Relaxed surfaces of Ba3Al5 (P63/mmc)

Miller indices refer to the conventional cell with roughly a = 6.4 Å, c = 13.7 Å. A slab's termination, or an adsorbate's site, needn't be the most stable one. Unless it was free, the lattice is the bulk crystal's, which may come from another functional.

A (0001) slab with N added as an adsorbate (Al20Ba12N), relaxed in r2SCAN with the first 27 atoms held:
33
Lattice="6.3783 0 0 0 11.0476 0 0 0 29.4765" pbc="T T F"
Ba 0 11.023 7.046
Ba 0 7.113 7.951
Al 3.189 9.407 7.952
Ba 3.189 2.111 8.188
Al 0 3.593 8.651
Al 3.189 7.364 9.855
Al 1.898 4.9 9.99
Al 4.48 4.9 9.99
Al 1.499 10.165 9.979
Al 4.879 10.165 9.979
Al 0 1.388 10.172
Al 0 3.742 11.539
Ba 0 7.375 11.649
Ba 3.189 1.895 11.877
Al 3.189 9.215 11.871
Ba 3.189 5.818 13.452
Ba 0 10.754 13.525
Ba 0 3.629 15.099
Al 0 7.357 15.105
Ba 3.189 9.197 15.327
Al 3.189 1.782 15.438
Al 3.189 4.135 16.805
Al 1.291 0.624 16.986
Al 5.087 0.624 16.986
Al 1.69 6.407 16.997
Al 4.688 6.407 16.997
Al 0 9.207 17.122
Al 3.189 1.815 18.363
Ba 0 3.472 18.728
N 3.189 3.615 18.693
Al 0 7.164 19.016
Ba 3.189 9.424 19.002
Ba 3.189 5.602 20.025

A (0001) slab with N added as an adsorbate (Al20Ba12N), relaxed in r2SCAN with the first 27 atoms held:
33
Lattice="6.3783 0 0 0 11.0476 0 0 0 29.4765" pbc="T T F"
Ba 0 11.023 7.046
Ba 0 7.113 7.951
Al 3.189 9.407 7.952
Ba 3.189 2.111 8.188
Al 0 3.593 8.651
Al 3.189 7.364 9.855
Al 1.898 4.9 9.99
Al 4.48 4.9 9.99
Al 1.499 10.165 9.979
Al 4.879 10.165 9.979
Al 0 1.388 10.172
Al 0 3.742 11.539
Ba 0 7.375 11.649
Ba 3.189 1.895 11.877
Al 3.189 9.215 11.871
Ba 3.189 5.818 13.452
Ba 0 10.754 13.525
Ba 0 3.629 15.099
Al 0 7.357 15.105
Ba 3.189 9.197 15.327
Al 3.189 1.782 15.438
Al 3.189 4.135 16.805
Al 1.291 0.624 16.986
Al 5.087 0.624 16.986
Al 1.69 6.407 16.997
Al 4.688 6.407 16.997
Al 0 9.207 17.122
N 4.706 9.924 17.217
Al 3.152 1.993 18.327
Ba 6.347 3.414 18.801
Al 0.049 7.059 19.048
Ba 3.34 9.503 19.163
Ba 3.181 5.526 19.918
